Relaxed structures: CuPd(110) on Mo2C(111) (ζ-Fe2N structure)

The metal film is strained to fit the substrate, and the learned potential PET-MAD placed it. DFT then relaxed the substrate's upper half and the film's two nearest planes, with the rest of the film rigid.

The substrate's slab alone (36 C and 72 Mo atoms), relaxed in r2SCAN+rVV10:
108
Lattice="-10.1912 6.9775 0 -10.868 -6.9775 0 0 0 27.494" pbc="T T F"
Mo -18.311 0.836 5.5
Mo -11.291 0.836 5.5
Mo -4.271 0.836 5.5
C -13.7 -4.876 6.064
C -15.313 -1.649 6.086
C -8.293 -1.649 6.086
Mo -15.505 0.463 6.064
Mo -8.486 0.463 6.064
Mo -1.466 0.463 6.064
C -16.871 2.102 6.064
C -9.851 2.102 6.064
C -11.465 5.328 6.086
Mo -13.281 -1.49 6.278
Mo -6.261 -1.49 6.278
Mo -9.433 5.487 6.278
Mo -17.339 -1.716 6.608
Mo -10.319 -1.716 6.608
Mo -3.3 -1.716 6.608
C -10.26 -3.76 6.891
Mo -15.2 -3.595 6.911
Mo -8.18 -3.595 6.911
C -13.432 3.217 6.891
C -6.412 3.217 6.891
Mo -11.352 3.382 6.911
C -18.816 -0.235 7.039
C -11.796 -0.235 7.039
C -4.777 -0.235 7.039
Mo -12.305 -3.834 7.264
Mo -15.476 3.144 7.264
Mo -8.456 3.144 7.264
Mo -10.14 -5.774 7.472
Mo -13.312 1.203 7.472
Mo -6.292 1.203 7.472
Mo -17.332 0.91 8.03
Mo -10.313 0.91 8.03
Mo -3.293 0.91 8.03
Mo -15.2 -0.946 8.271
Mo -8.18 -0.946 8.271
Mo -11.351 6.031 8.271
Mo -12.301 -1.238 8.809
Mo -5.282 -1.238 8.809
Mo -8.453 5.739 8.809
Mo -10.09 -3.169 9.06
Mo -13.262 3.809 9.06
Mo -6.242 3.809 9.06
C -10.583 -6.785 9.286
C -12.168 -3.296 9.286
C -5.149 -3.296 9.286
C -13.754 0.193 9.286
C -6.734 0.193 9.286
C -8.32 3.682 9.286
Mo -14.247 -3.429 9.51
Mo -7.227 -3.429 9.51
Mo -10.399 3.549 9.51
Mo -11.98 -5.312 9.885
Mo -15.151 1.665 9.885
Mo -8.131 1.665 9.885
C -15.7 -2.022 10.085
C -8.68 -2.022 10.085
C -17.248 1.529 10.08
C -10.228 1.529 10.08
C -3.208 1.529 10.08
C -11.852 4.955 10.085
Mo -9.148 -5.609 10.325
Mo -12.319 1.368 10.325
Mo -5.3 1.368 10.325
Mo -17.116 -0.535 10.541
Mo -10.096 -0.535 10.541
Mo -3.076 -0.535 10.541
Mo -14.241 -0.851 11.072
Mo -7.221 -0.851 11.072
Mo -10.393 6.127 11.072
Mo -12.102 -2.686 11.32
Mo -5.082 -2.686 11.32
Mo -8.254 4.292 11.32
Mo -16.125 -2.995 11.905
Mo -9.105 -2.995 11.905
Mo -12.277 3.983 11.905
Mo -17.125 2.05 12.104
Mo -10.106 2.05 12.104
Mo -3.086 2.05 12.104
C -17.64 -1.544 12.305
C -10.621 -1.544 12.305
C -3.601 -1.544 12.305
Mo -11.062 -5.164 12.452
C -8.979 -5.006 12.481
Mo -14.233 1.814 12.452
Mo -7.213 1.814 12.452
C -12.15 1.971 12.481
C -5.13 1.971 12.481
Mo -19.119 -0.074 12.751
Mo -12.099 -0.074 12.751
Mo -5.079 -0.074 12.751
Mo -16.155 -0.296 13.077
Mo -9.135 -0.296 13.077
Mo -2.116 -0.296 13.077
C -12.555 -3.866 13.289
Mo -13.936 -2.245 13.29
Mo -6.916 -2.245 13.29
C -14.127 -0.138 13.263
C -7.107 -0.138 13.263
C -15.726 3.112 13.289
C -8.706 3.112 13.289
Mo -10.088 4.732 13.29
C -10.278 6.84 13.263
Mo -11.117 -2.603 13.858
Mo -4.097 -2.603 13.858
Mo -7.269 4.374 13.858

The strained film alone (48 Cu and 48 Pd atoms), relaxed in r2SCAN+rVV10:
96
Lattice="-10.1912 6.9775 0 -10.868 -6.9775 0 0 0 27.494" pbc="T T F"
Cu -10.76 -6.051 15.743
Cu -12.402 -3.725 15.743
Cu -7.138 -3.725 15.743
Cu -14.045 -1.399 15.743
Cu -8.78 -1.399 15.743
Cu -3.515 -1.399 15.743
Cu -15.687 0.927 15.743
Cu -10.422 0.927 15.743
Cu -5.157 0.927 15.743
Cu -12.064 3.252 15.743
Cu -6.799 3.252 15.743
Cu -8.441 5.578 15.743
Pd -15.035 -3.725 15.779
Pd -9.77 -3.725 15.779
Pd -16.677 -1.399 15.779
Pd -11.412 -1.399 15.779
Pd -6.148 -1.399 15.779
Pd -18.319 0.927 15.779
Pd -13.054 0.927 15.779
Pd -7.79 0.927 15.779
Pd -2.525 0.927 15.779
Pd -14.697 3.252 15.779
Pd -9.432 3.252 15.779
Pd -11.074 5.578 15.779
Pd -11.583 -4.889 17.872
Cu -8.95 -4.889 17.88
Cu -15.857 -2.563 17.88
Pd -13.225 -2.563 17.872
Cu -10.593 -2.563 17.88
Pd -7.96 -2.563 17.872
Cu -5.328 -2.563 17.88
Pd -20.132 -0.237 17.872
Cu -17.499 -0.237 17.88
Pd -14.867 -0.237 17.872
Cu -12.235 -0.237 17.88
Pd -9.602 -0.237 17.872
Cu -6.97 -0.237 17.88
Pd -4.337 -0.237 17.872
Cu -1.705 -0.237 17.88
Pd -16.509 2.089 17.872
Cu -13.877 2.088 17.88
Pd -11.244 2.089 17.872
Cu -8.612 2.088 17.88
Pd -5.979 2.089 17.872
Cu -3.347 2.088 17.88
Pd -12.886 4.414 17.872
Cu -10.254 4.414 17.88
Pd -7.622 4.414 17.872
Cu -10.76 -6.05 20.008
Pd -15.035 -3.725 20.008
Cu -12.402 -3.725 20.008
Pd -9.77 -3.725 20.008
Cu -7.138 -3.725 20.008
Pd -16.677 -1.399 20.008
Cu -14.045 -1.399 20.008
Pd -11.412 -1.399 20.008
Cu -8.78 -1.399 20.008
Pd -6.147 -1.399 20.008
Cu -3.515 -1.399 20.008
Pd -18.319 0.927 20.008
Cu -15.687 0.927 20.008
Pd -13.054 0.927 20.008
Cu -10.422 0.927 20.008
Pd -7.789 0.927 20.008
Cu -5.157 0.927 20.008
Pd -2.525 0.927 20.008
Pd -14.696 3.253 20.008
Cu -12.064 3.253 20.008
Pd -9.432 3.253 20.008
Cu -6.799 3.253 20.008
Pd -11.074 5.579 20.008
Cu -8.441 5.579 20.008
Pd -11.581 -4.888 22.105
Cu -8.949 -4.888 22.105
Cu -15.856 -2.562 22.105
Pd -13.223 -2.562 22.105
Cu -10.591 -2.562 22.105
Pd -7.959 -2.562 22.105
Cu -5.326 -2.562 22.105
Pd -20.13 -0.236 22.105
Cu -17.498 -0.236 22.105
Pd -14.866 -0.236 22.105
Cu -12.233 -0.236 22.105
Pd -9.601 -0.236 22.105
Cu -6.968 -0.236 22.105
Pd -4.336 -0.236 22.105
Cu -1.704 -0.236 22.105
Pd -16.508 2.09 22.105
Cu -13.875 2.09 22.105
Pd -11.243 2.09 22.105
Cu -8.611 2.09 22.105
Pd -5.978 2.09 22.105
Cu -3.346 2.09 22.105
Pd -12.885 4.416 22.105
Cu -10.253 4.416 22.105
Pd -7.62 4.416 22.105
